Relaxed structures from a DFT study of BuSH adsorbed on bare anatase TiO2(101)

They can include metastable forms and reference structures, such as a clean host or a free molecule. Learned potentials proposed many of the starting structures, and made any amorphous part.

A slab (C4H10O96STi48), relaxed in r2SCAN+rVV10 with the first 36 atoms held:
159
Lattice="11.3252 0 0 0 10.2475 0 0 0 34" pbc="T T F"
O 3.773 1.525 5
O 7.548 1.525 5
O 11.323 1.525 5
O 1.885 6.649 5
O 5.661 6.649 5
O 9.436 6.649 5
O 1.886 3.627 5.66
O 5.661 3.627 5.66
O 9.436 3.627 5.66
O 3.773 8.751 5.66
O 7.548 8.751 5.66
O 11.323 8.751 5.66
Ti 3.774 3.12 5.878
Ti 7.549 3.12 5.878
Ti 11.324 3.12 5.878
Ti 1.886 8.243 5.878
Ti 5.661 8.243 5.878
Ti 9.436 8.243 5.878
Ti 3.773 0.345 6.408
Ti 7.548 0.345 6.408
Ti 11.323 0.345 6.408
O 3.773 5.083 6.402
O 7.548 5.083 6.402
O 11.323 5.083 6.402
Ti 1.885 5.469 6.408
Ti 5.66 5.469 6.408
Ti 9.435 5.469 6.408
O 1.886 10.207 6.402
O 5.661 10.207 6.402
O 9.436 10.207 6.402
O 3.773 2.171 7.378
O 7.549 2.171 7.378
O 11.324 2.171 7.378
O 1.886 7.295 7.378
O 5.661 7.295 7.378
O 9.436 7.295 7.378
O 1.886 5.043 8.45
O 9.435 5.042 8.448
O 5.661 5.042 8.45
O -0.001 10.162 8.452
O 3.773 10.159 8.458
O 7.547 10.162 8.452
Ti 3.774 1.657 9.32
Ti 7.548 1.668 9.321
Ti 11.323 1.667 9.321
Ti 1.887 6.796 9.319
Ti 5.66 6.794 9.321
Ti 9.436 6.795 9.32
O 1.887 2.066 9.371
O 5.66 2.067 9.371
O 9.436 2.068 9.369
O 3.773 7.194 9.372
O 7.548 7.195 9.37
O 11.324 7.194 9.37
O 3.774 3.564 9.935
O 7.548 3.565 9.937
O 11.324 3.565 9.936
O 9.436 8.688 9.948
Ti 1.889 3.946 9.984
Ti 5.658 3.948 9.987
Ti 9.436 3.949 9.985
O 1.886 8.688 9.95
O 5.66 8.688 9.95
Ti 3.774 9.07 10.013
Ti 7.548 9.075 9.993
Ti 11.324 9.074 9.995
O 3.775 0.605 10.848
O 7.55 0.609 10.845
O 11.321 0.608 10.844
O 1.889 5.735 10.844
O 5.657 5.734 10.844
O 9.437 5.732 10.841
O 1.887 3.53 11.947
O 5.66 3.529 11.952
O 9.436 3.529 11.952
O 0.003 8.65 11.966
O 3.772 8.643 11.985
O 7.544 8.652 11.964
Ti 3.776 0.166 12.818
Ti 7.548 0.187 12.816
Ti 11.322 0.185 12.815
Ti 1.888 5.322 12.797
Ti 5.659 5.316 12.806
Ti 9.435 5.315 12.805
O 1.887 0.569 12.856
O 5.661 0.569 12.86
O 9.436 0.57 12.861
O -0.001 5.702 12.859
O 3.773 5.701 12.873
O 7.547 5.701 12.858
O 3.774 2.068 13.425
O 7.549 2.068 13.427
O 11.323 2.068 13.424
O 9.435 7.194 13.427
Ti 1.891 2.459 13.46
Ti 5.656 2.465 13.471
Ti 9.436 2.469 13.474
O 1.885 7.186 13.464
O 5.661 7.188 13.455
Ti 7.548 7.593 13.488
Ti 11.322 7.592 13.493
Ti 3.774 7.583 13.55
O 1.883 4.217 14.334
O 5.664 4.219 14.34
O 9.435 4.222 14.342
O 0.002 9.351 14.358
O 3.773 9.357 14.368
O 7.548 9.351 14.357
O 1.885 1.974 15.411
O 5.661 1.974 15.421
O 9.437 1.972 15.424
O 7.57 7.106 15.432
O 11.286 7.106 15.438
O 3.784 7.112 15.486
Ti 1.885 3.831 16.328
Ti 5.662 3.814 16.366
Ti 9.434 3.8 16.38
O 3.776 4.215 16.366
O 7.553 4.192 16.369
O 11.317 4.195 16.367
Ti 0.005 8.935 16.398
Ti 3.773 8.912 16.411
Ti 7.546 8.933 16.4
O 1.886 9.329 16.401
O 5.661 9.322 16.408
O 9.438 9.322 16.404
Ti 1.894 1.047 16.92
Ti 5.654 1.037 16.926
Ti 9.437 1.027 16.925
Ti 11.312 6.149 16.936
Ti 7.558 6.152 16.927
Ti 3.788 6.132 17.048
O 1.864 5.661 17.087
O 5.685 5.652 17.13
O 0.003 0.535 17.157
O 3.772 0.541 17.158
O 7.548 0.531 17.155
O 9.431 5.633 17.173
O 5.647 2.646 17.791
O 9.439 2.631 17.8
O 1.9 2.663 17.782
O 0.017 7.758 17.811
O 3.764 7.787 17.849
O 7.55 7.751 17.808
H 2.868 4.099 19.209
H 0.648 4.226 19.288
H 11.066 5.75 19.439
H 1.979 6.879 19.472
S 3.648 5.141 19.57
H 9.645 3.794 20.026
C 0.177 4.911 20.002
C 2.352 6.235 20.269
C 10.381 4.182 20.729
C 1.215 5.494 20.957
H 2.901 6.86 20.974
H 10.778 3.335 21.295
H 9.875 4.846 21.433
H 1.615 4.704 21.602
H 0.713 6.208 21.619

A slab (C4H10O96STi48), relaxed in r2SCAN+rVV10 with the first 36 atoms held:
159
Lattice="11.3252 0 0 0 10.2475 0 0 0 34" pbc="T T F"
O 3.773 1.525 5
O 7.548 1.525 5
O 11.323 1.525 5
O 1.885 6.649 5
O 5.661 6.649 5
O 9.436 6.649 5
O 1.886 3.627 5.66
O 5.661 3.627 5.66
O 9.436 3.627 5.66
O 3.773 8.751 5.66
O 7.548 8.751 5.66
O 11.323 8.751 5.66
Ti 3.774 3.12 5.878
Ti 7.549 3.12 5.878
Ti 11.324 3.12 5.878
Ti 1.886 8.243 5.878
Ti 5.661 8.243 5.878
Ti 9.436 8.243 5.878
Ti 3.773 0.345 6.408
Ti 7.548 0.345 6.408
Ti 11.323 0.345 6.408
O 3.773 5.083 6.402
O 7.548 5.083 6.402
O 11.323 5.083 6.402
Ti 1.885 5.469 6.408
Ti 5.66 5.469 6.408
Ti 9.435 5.469 6.408
O 1.886 10.207 6.402
O 5.661 10.207 6.402
O 9.436 10.207 6.402
O 3.773 2.171 7.378
O 7.549 2.171 7.378
O 11.324 2.171 7.378
O 1.886 7.295 7.378
O 5.661 7.295 7.378
O 9.436 7.295 7.378
O 3.773 10.166 8.45
O 7.549 10.166 8.449
O 1.885 5.036 8.459
O 5.66 5.039 8.451
O 9.437 5.039 8.453
O 11.323 10.166 8.45
Ti -0.001 1.672 9.32
Ti 3.772 1.673 9.319
Ti 7.548 1.672 9.32
Ti 1.885 6.78 9.32
Ti 5.661 6.793 9.321
Ti 9.437 6.792 9.322
O 1.886 2.071 9.373
O 5.66 2.072 9.37
O 9.436 2.071 9.371
O 3.772 7.191 9.371
O 7.549 7.192 9.37
O 11.324 7.191 9.372
O 7.548 3.565 9.948
O 1.885 8.688 9.936
O 5.66 8.689 9.937
O 9.437 8.688 9.938
O 3.773 3.564 9.951
O 11.324 3.564 9.951
Ti 1.885 3.946 10.016
Ti 5.66 3.952 9.992
Ti 9.436 3.951 9.995
Ti 0.001 9.073 9.987
Ti 3.769 9.071 9.985
Ti 7.549 9.074 9.985
O 0.002 0.611 10.844
O 3.769 0.611 10.843
O 7.548 0.61 10.841
O 1.884 5.729 10.85
O 5.662 5.733 10.843
O 9.435 5.732 10.846
O 3.771 8.655 11.949
O 1.884 3.52 11.988
O 5.659 3.529 11.963
O 9.44 3.526 11.967
O 0 8.655 11.953
O 7.548 8.655 11.953
Ti 0 0.196 12.805
Ti 3.77 0.198 12.799
Ti 7.549 0.194 12.805
Ti 1.884 5.29 12.818
Ti 5.661 5.313 12.815
Ti 9.436 5.31 12.815
O 1.886 0.577 12.876
O 5.66 0.582 12.856
O 9.436 0.582 12.856
O 3.772 5.695 12.857
O 7.549 5.696 12.86
O 11.323 5.693 12.863
O 7.549 2.07 13.44
O 1.885 7.194 13.427
O 5.661 7.194 13.424
O 9.435 7.192 13.427
O -0.001 2.065 13.461
O 3.772 2.066 13.455
Ti 5.66 2.472 13.487
Ti 9.436 2.469 13.495
Ti 0.002 7.59 13.469
Ti 3.767 7.587 13.464
Ti 7.549 7.594 13.473
Ti 1.886 2.459 13.559
O 3.778 9.344 14.336
O 7.55 9.348 14.341
O 11.315 9.347 14.341
O 1.887 4.234 14.371
O 5.658 4.233 14.356
O 9.433 4.227 14.358
O 5.667 1.992 15.429
O 9.433 1.978 15.444
O 3.776 7.1 15.414
O 7.547 7.101 15.424
O 11.323 7.105 15.418
O 1.886 1.985 15.496
Ti 3.771 8.952 16.34
Ti 1.883 3.793 16.41
Ti 5.656 3.816 16.4
Ti 9.437 3.817 16.397
O 3.772 4.205 16.41
O 7.546 4.205 16.4
O 11.32 4.209 16.398
Ti 0.004 8.949 16.359
Ti 7.549 8.934 16.375
O 1.883 9.349 16.357
O 5.663 9.319 16.368
O 9.435 9.33 16.376
Ti 5.665 1.034 16.919
Ti 9.427 1.032 16.947
Ti 0.004 6.165 16.919
Ti 3.765 6.168 16.922
Ti 7.547 6.161 16.927
O 3.795 0.529 17.126
O 7.542 0.527 17.136
Ti 1.879 1.02 17.076
O 11.306 0.522 17.177
O 1.883 5.669 17.154
O 5.657 5.663 17.157
O 9.436 5.661 17.156
O 5.665 2.63 17.805
O 9.439 2.646 17.812
O 0.009 7.775 17.789
O 3.746 7.782 17.785
O 7.553 7.766 17.798
O 1.863 2.679 17.854
H 2.587 9.063 19.191
H 9.193 9.603 19.444
H 8.583 1.037 19.508
H 0.035 9.274 19.541
S 2.195 0.049 19.577
H 11.083 1.55 19.893
C 8.796 0.141 20.097
C 0.581 9.843 20.291
H 7.838 10.02 20.467
C 11.158 0.845 20.729
H 0.777 9.195 21.147
C 9.756 0.489 21.228
H 0.4 1.348 21.517
H 9.352 1.335 21.79
H 9.826 9.903 21.935

A slab (C4H10O96STi48), relaxed in r2SCAN+rVV10 with the first 36 atoms held:
159
Lattice="11.3252 0 0 0 10.2475 0 0 0 34" pbc="T T F"
O 3.773 1.525 5
O 7.548 1.525 5
O 11.323 1.525 5
O 1.885 6.649 5
O 5.661 6.649 5
O 9.436 6.649 5
O 1.886 3.627 5.66
O 5.661 3.627 5.66
O 9.436 3.627 5.66
O 3.773 8.751 5.66
O 7.548 8.751 5.66
O 11.323 8.751 5.66
Ti 3.774 3.12 5.878
Ti 7.549 3.12 5.878
Ti 11.324 3.12 5.878
Ti 1.886 8.243 5.878
Ti 5.661 8.243 5.878
Ti 9.436 8.243 5.878
Ti 3.773 0.345 6.408
Ti 7.548 0.345 6.408
Ti 11.323 0.345 6.408
O 3.773 5.083 6.402
O 7.548 5.083 6.402
O 11.323 5.083 6.402
Ti 1.885 5.469 6.408
Ti 5.66 5.469 6.408
Ti 9.435 5.469 6.408
O 1.886 10.207 6.402
O 5.661 10.207 6.402
O 9.436 10.207 6.402
O 3.773 2.171 7.378
O 7.549 2.171 7.378
O 11.324 2.171 7.378
O 1.886 7.295 7.378
O 5.661 7.295 7.378
O 9.436 7.295 7.378
O 5.661 5.043 8.449
O 9.436 5.041 8.449
O 1.885 5.042 8.451
O 0 10.162 8.453
O 3.773 10.159 8.458
O 7.548 10.162 8.451
Ti -0.001 1.668 9.322
Ti 3.772 1.657 9.32
Ti 7.549 1.669 9.321
Ti 1.887 6.794 9.321
Ti 5.66 6.796 9.319
Ti 9.436 6.795 9.32
O 1.886 2.066 9.372
O 5.66 2.067 9.371
O 9.436 2.068 9.369
O 3.773 7.194 9.373
O 7.548 7.194 9.37
O 11.324 7.194 9.371
O -0.001 3.564 9.939
O 3.773 3.564 9.936
O 7.548 3.565 9.938
O 5.66 8.688 9.949
O 9.436 8.688 9.948
Ti 1.889 3.949 9.988
Ti 5.657 3.947 9.984
Ti 9.437 3.949 9.985
O 1.886 8.687 9.951
Ti -0.001 9.075 9.994
Ti 3.773 9.07 10.014
Ti 7.548 9.075 9.991
O 3.772 0.605 10.849
O 7.551 0.609 10.844
O 11.322 0.609 10.846
O 1.889 5.734 10.845
O 5.657 5.734 10.844
O 9.437 5.732 10.841
O 5.659 3.529 11.948
O 1.887 3.529 11.954
O 9.437 3.528 11.954
O 3.773 8.642 11.986
O 0.004 8.652 11.965
O 7.544 8.652 11.961
Ti -0.001 0.186 12.817
Ti 3.771 0.165 12.819
Ti 7.55 0.188 12.814
Ti 1.887 5.315 12.807
Ti 5.658 5.32 12.799
Ti 9.438 5.314 12.806
O 1.886 0.569 12.862
O 5.66 0.569 12.856
O 9.436 0.57 12.862
O -0.001 5.7 12.86
O 3.774 5.699 12.875
O 7.547 5.702 12.856
O 3.773 2.068 13.428
O 7.549 2.068 13.425
O 11.323 2.067 13.43
O 9.438 7.195 13.423
Ti 1.89 2.465 13.473
Ti 5.655 2.459 13.461
Ti 9.437 2.47 13.476
O 1.885 7.187 13.457
O 5.661 7.186 13.463
Ti 7.55 7.592 13.482
Ti 11.323 7.593 13.49
Ti 3.772 7.582 13.553
O 1.881 4.218 14.343
O 5.665 4.216 14.335
O 9.435 4.222 14.344
O 0 9.349 14.359
O 3.773 9.357 14.37
O 7.545 9.352 14.355
O 1.884 1.972 15.423
O 5.663 1.972 15.412
O 9.436 1.97 15.428
O 7.591 7.108 15.424
O 11.301 7.102 15.436
O 3.759 7.111 15.488
Ti 5.658 3.825 16.333
Ti 1.885 3.813 16.367
Ti 9.438 3.796 16.385
O 3.77 4.213 16.366
O 7.554 4.189 16.373
O 11.318 4.19 16.375
Ti 0.002 8.931 16.403
Ti 3.775 8.909 16.412
Ti 7.542 8.935 16.394
O 1.886 9.318 16.412
O 5.662 9.326 16.397
O 9.434 9.32 16.406
Ti 1.893 1.035 16.928
Ti 5.653 1.042 16.92
Ti 9.436 1.025 16.929
Ti 7.561 6.147 16.911
Ti 11.313 6.15 16.933
O 1.863 5.649 17.138
O 5.684 5.662 17.077
Ti 3.763 6.131 17.054
O -0.001 0.529 17.157
O 3.775 0.538 17.157
O 7.544 0.53 17.159
O 9.436 5.631 17.177
O 1.904 2.644 17.794
O 9.433 2.628 17.805
O 5.64 2.657 17.782
O 7.527 7.746 17.801
O 11.32 7.749 17.811
O 3.794 7.786 17.852
H 4.429 3.966 19.22
H 6.79 4.532 19.271
H 5.641 6.789 19.497
S 3.892 5.153 19.577
H 9.267 4.294 19.813
H 8.113 6.543 20.035
C 6.62 5.003 20.248
C 5.437 5.954 20.169
C 7.891 5.712 20.713
C 9.08 4.763 20.781
H 6.386 4.177 20.928
H 9.987 5.289 21.084
H 5.202 6.36 21.154
H 8.902 3.962 21.502
H 7.713 6.162 21.695

A slab (C4H10O96STi48), relaxed in r2SCAN+rVV10 with the first 36 atoms held:
159
Lattice="11.3252 0 0 0 10.2475 0 0 0 34" pbc="T T F"
O 3.773 1.525 5
O 7.548 1.525 5
O 11.323 1.525 5
O 1.885 6.649 5
O 5.661 6.649 5
O 9.436 6.649 5
O 1.886 3.627 5.66
O 5.661 3.627 5.66
O 9.436 3.627 5.66
O 3.773 8.751 5.66
O 7.548 8.751 5.66
O 11.323 8.751 5.66
Ti 3.774 3.12 5.878
Ti 7.549 3.12 5.878
Ti 11.324 3.12 5.878
Ti 1.886 8.243 5.878
Ti 5.661 8.243 5.878
Ti 9.436 8.243 5.878
Ti 3.773 0.345 6.408
Ti 7.548 0.345 6.408
Ti 11.323 0.345 6.408
O 3.773 5.083 6.402
O 7.548 5.083 6.402
O 11.323 5.083 6.402
Ti 1.885 5.469 6.408
Ti 5.66 5.469 6.408
Ti 9.435 5.469 6.408
O 1.886 10.207 6.402
O 5.661 10.207 6.402
O 9.436 10.207 6.402
O 3.773 2.171 7.378
O 7.549 2.171 7.378
O 11.324 2.171 7.378
O 1.886 7.295 7.378
O 5.661 7.295 7.378
O 9.436 7.295 7.378
O 3.774 10.166 8.45
O 7.548 10.165 8.449
O 1.885 5.036 8.458
O 5.66 5.039 8.451
O 9.437 5.038 8.452
O 11.323 10.166 8.45
Ti -0.001 1.671 9.32
Ti 3.772 1.672 9.319
Ti 7.549 1.671 9.32
Ti 1.886 6.78 9.32
Ti 5.661 6.793 9.321
Ti 9.436 6.792 9.322
O 1.885 2.07 9.373
O 5.661 2.071 9.37
O 9.436 2.071 9.37
O -0.001 7.19 9.371
O 3.772 7.19 9.371
O 7.548 7.192 9.369
O 3.773 3.564 9.949
O 7.549 3.564 9.947
O 1.886 8.688 9.936
O 5.66 8.688 9.938
O 9.436 8.688 9.938
O 11.324 3.564 9.951
Ti 1.885 3.946 10.015
Ti 5.661 3.951 9.991
Ti 9.436 3.952 9.993
Ti 0.002 9.072 9.986
Ti 3.77 9.071 9.985
Ti 7.549 9.074 9.986
O 0.002 0.61 10.844
O 3.769 0.611 10.843
O 7.549 0.609 10.841
O 1.886 5.729 10.849
O 5.663 5.732 10.844
O 9.435 5.732 10.845
O 3.771 8.654 11.949
O 1.886 3.518 11.986
O 5.657 3.527 11.962
O 9.44 3.528 11.965
O 0 8.653 11.952
O 7.549 8.653 11.954
Ti 0 0.195 12.803
Ti 3.77 0.196 12.802
Ti 7.549 0.191 12.807
Ti 1.885 5.289 12.817
Ti 5.662 5.311 12.812
Ti 9.436 5.31 12.816
O 1.885 0.575 12.875
O 5.66 0.58 12.854
O 9.437 0.579 12.858
O -0.001 5.693 12.86
O 3.773 5.693 12.858
O 7.549 5.694 12.862
O 7.549 2.07 13.432
O 1.885 7.192 13.427
O 5.662 7.192 13.425
O 9.435 7.192 13.427
O 3.773 2.063 13.46
O 11.323 2.064 13.457
Ti 5.662 2.468 13.485
Ti 9.436 2.47 13.49
Ti 0.003 7.587 13.468
Ti 3.768 7.586 13.464
Ti 7.549 7.594 13.477
Ti 1.885 2.457 13.556
O 3.78 9.344 14.337
O 7.547 9.348 14.344
O 11.317 9.343 14.34
O 1.885 4.232 14.369
O 5.662 4.226 14.353
O 9.439 4.228 14.358
O 5.682 1.978 15.429
O 9.421 1.982 15.436
O 3.774 7.1 15.411
O 7.549 7.099 15.428
O 11.319 7.099 15.419
O 1.879 1.983 15.493
Ti 3.766 8.947 16.347
Ti 1.888 3.789 16.407
Ti 5.658 3.814 16.387
Ti 9.44 3.811 16.402
O 3.775 4.203 16.392
O 7.549 4.201 16.4
O 11.324 4.2 16.409
Ti -0.001 8.947 16.353
Ti 7.547 8.926 16.387
O 1.885 9.345 16.357
O 5.663 9.322 16.374
O 9.431 9.319 16.374
Ti 5.672 1.029 16.926
Ti 9.427 1.03 16.932
Ti 0.006 6.164 16.924
Ti 3.767 6.162 16.914
Ti 7.549 6.154 16.928
O 3.793 0.526 17.142
O 11.301 0.525 17.143
Ti 1.887 1.016 17.072
O 7.548 0.516 17.172
O 1.888 5.665 17.151
O 5.659 5.655 17.154
O 9.439 5.658 17.158
O 5.652 2.636 17.799
O 9.433 2.63 17.811
O 0.026 7.776 17.79
O 3.754 7.772 17.779
O 7.543 7.757 17.804
O 1.909 2.675 17.851
H 1.389 9.029 19.253
H 3.922 9.363 19.41
S 1.726 0.043 19.594
H 6.057 0.335 19.65
H 4.001 1.716 19.604
H 6.297 2.789 20.189
C 3.426 9.96 20.174
C 4.165 1.017 20.429
C 5.662 0.762 20.585
C 6.443 2.017 20.945
H 7.513 1.812 21.013
H 3.351 9.364 21.085
H 3.774 1.5 21.331
H 5.825 10.233 21.34
H 6.115 2.413 21.908

A slab (C4H10O96STi48), relaxed in r2SCAN+rVV10 with the first 36 atoms held:
159
Lattice="11.3252 0 0 0 10.2475 0 0 0 34" pbc="T T F"
O 3.773 1.525 5
O 7.548 1.525 5
O 11.323 1.525 5
O 1.885 6.649 5
O 5.661 6.649 5
O 9.436 6.649 5
O 1.886 3.627 5.66
O 5.661 3.627 5.66
O 9.436 3.627 5.66
O 3.773 8.751 5.66
O 7.548 8.751 5.66
O 11.323 8.751 5.66
Ti 3.774 3.12 5.878
Ti 7.549 3.12 5.878
Ti 11.324 3.12 5.878
Ti 1.886 8.243 5.878
Ti 5.661 8.243 5.878
Ti 9.436 8.243 5.878
Ti 3.773 0.345 6.408
Ti 7.548 0.345 6.408
Ti 11.323 0.345 6.408
O 3.773 5.083 6.402
O 7.548 5.083 6.402
O 11.323 5.083 6.402
Ti 1.885 5.469 6.408
Ti 5.66 5.469 6.408
Ti 9.435 5.469 6.408
O 1.886 10.207 6.402
O 5.661 10.207 6.402
O 9.436 10.207 6.402
O 3.773 2.171 7.378
O 7.549 2.171 7.378
O 11.324 2.171 7.378
O 1.886 7.295 7.378
O 5.661 7.295 7.378
O 9.436 7.295 7.378
O 9.436 5.041 8.45
O 1.886 5.041 8.451
O 5.66 5.04 8.451
O 3.774 10.163 8.453
O 7.548 10.162 8.453
O 11.324 10.162 8.452
Ti 0 1.667 9.321
Ti 3.774 1.668 9.322
Ti 7.547 1.666 9.321
Ti 1.886 6.793 9.321
Ti 5.661 6.793 9.322
Ti 9.436 6.794 9.32
O 1.886 2.068 9.371
O 5.661 2.068 9.371
O 9.436 2.068 9.371
O 3.773 7.194 9.371
O 7.548 7.193 9.37
O 11.324 7.193 9.37
O -0.001 3.564 9.94
O 3.774 3.564 9.942
O 7.548 3.564 9.94
O 1.886 8.688 9.947
O 5.661 8.688 9.947
O 9.436 8.688 9.945
Ti 9.436 3.948 9.987
Ti 1.886 3.95 9.989
Ti 5.661 3.95 9.991
Ti 3.774 9.075 9.994
Ti 7.548 9.073 9.995
Ti 11.324 9.073 9.994
O 0.001 0.607 10.845
O 3.774 0.608 10.846
O 7.547 0.606 10.845
O 1.886 5.732 10.844
O 5.661 5.732 10.844
O 9.436 5.734 10.844
O 1.887 3.528 11.959
O 5.661 3.527 11.959
O 9.436 3.527 11.951
O 7.55 8.647 11.967
O 11.321 8.647 11.965
O 3.774 8.65 11.964
Ti 0.001 0.182 12.813
Ti 3.775 0.184 12.816
Ti 7.547 0.181 12.814
Ti 1.887 5.312 12.811
Ti 5.66 5.311 12.813
Ti 9.436 5.315 12.804
O 1.887 0.571 12.863
O 5.661 0.57 12.864
O 9.436 0.57 12.855
O 3.773 5.697 12.862
O 7.549 5.699 12.861
O 11.323 5.699 12.86
O 0 2.066 13.43
O 3.774 2.067 13.434
O 7.548 2.066 13.431
O 1.887 7.191 13.436
O 5.66 7.19 13.438
Ti 1.887 2.467 13.482
Ti 5.662 2.469 13.485
Ti 9.436 2.461 13.47
O 9.436 7.186 13.458
Ti 0 7.59 13.495
Ti 3.774 7.592 13.491
Ti 7.547 7.59 13.499
O 1.885 4.222 14.35
O 5.661 4.222 14.35
O 9.436 4.217 14.338
O 3.775 9.345 14.356
O 7.551 9.347 14.356
O 11.323 9.347 14.354
O 1.889 1.973 15.43
O 5.66 1.973 15.433
O 9.436 1.971 15.416
O 0.029 7.098 15.443
O 3.772 7.095 15.439
O 7.517 7.099 15.447
Ti 1.886 3.808 16.389
Ti 5.661 3.805 16.396
Ti 9.435 3.816 16.351
O 0.003 4.199 16.379
O 3.772 4.196 16.382
O 7.545 4.196 16.382
Ti 3.776 8.927 16.402
Ti 7.552 8.93 16.399
Ti 11.323 8.931 16.395
O 1.888 9.322 16.393
O 5.662 9.32 16.399
O 9.438 9.321 16.388
Ti 1.888 1.025 16.927
Ti 5.663 1.029 16.935
Ti 9.438 1.039 16.927
Ti 3.774 6.148 16.942
Ti -0.001 6.153 16.95
Ti 7.544 6.152 16.956
O 9.434 5.668 17.069
O 0 0.529 17.152
O 3.774 0.525 17.158
O 7.552 0.529 17.154
O 1.889 5.637 17.18
O 5.655 5.641 17.172
O 1.882 2.631 17.805
O 5.664 2.632 17.806
O 9.442 2.646 17.781
O 3.771 7.753 17.811
O 7.561 7.765 17.813
O 11.32 7.765 17.809
H 8.065 4.321 19.08
H 10.768 4.554 19.074
H 8.01 6.021 19.667
H 10.542 6.227 19.66
H 1.416 3 19.955
C 8.108 4.969 19.96
C 10.663 5.18 19.972
H 1.452 5.562 20.262
H 7.241 4.723 20.574
C 9.409 4.747 20.727
C 0.624 5.079 20.784
H 9.504 3.692 20.995
S 1.119 3.378 21.212
H 9.369 5.306 21.668
H 0.508 5.588 21.743
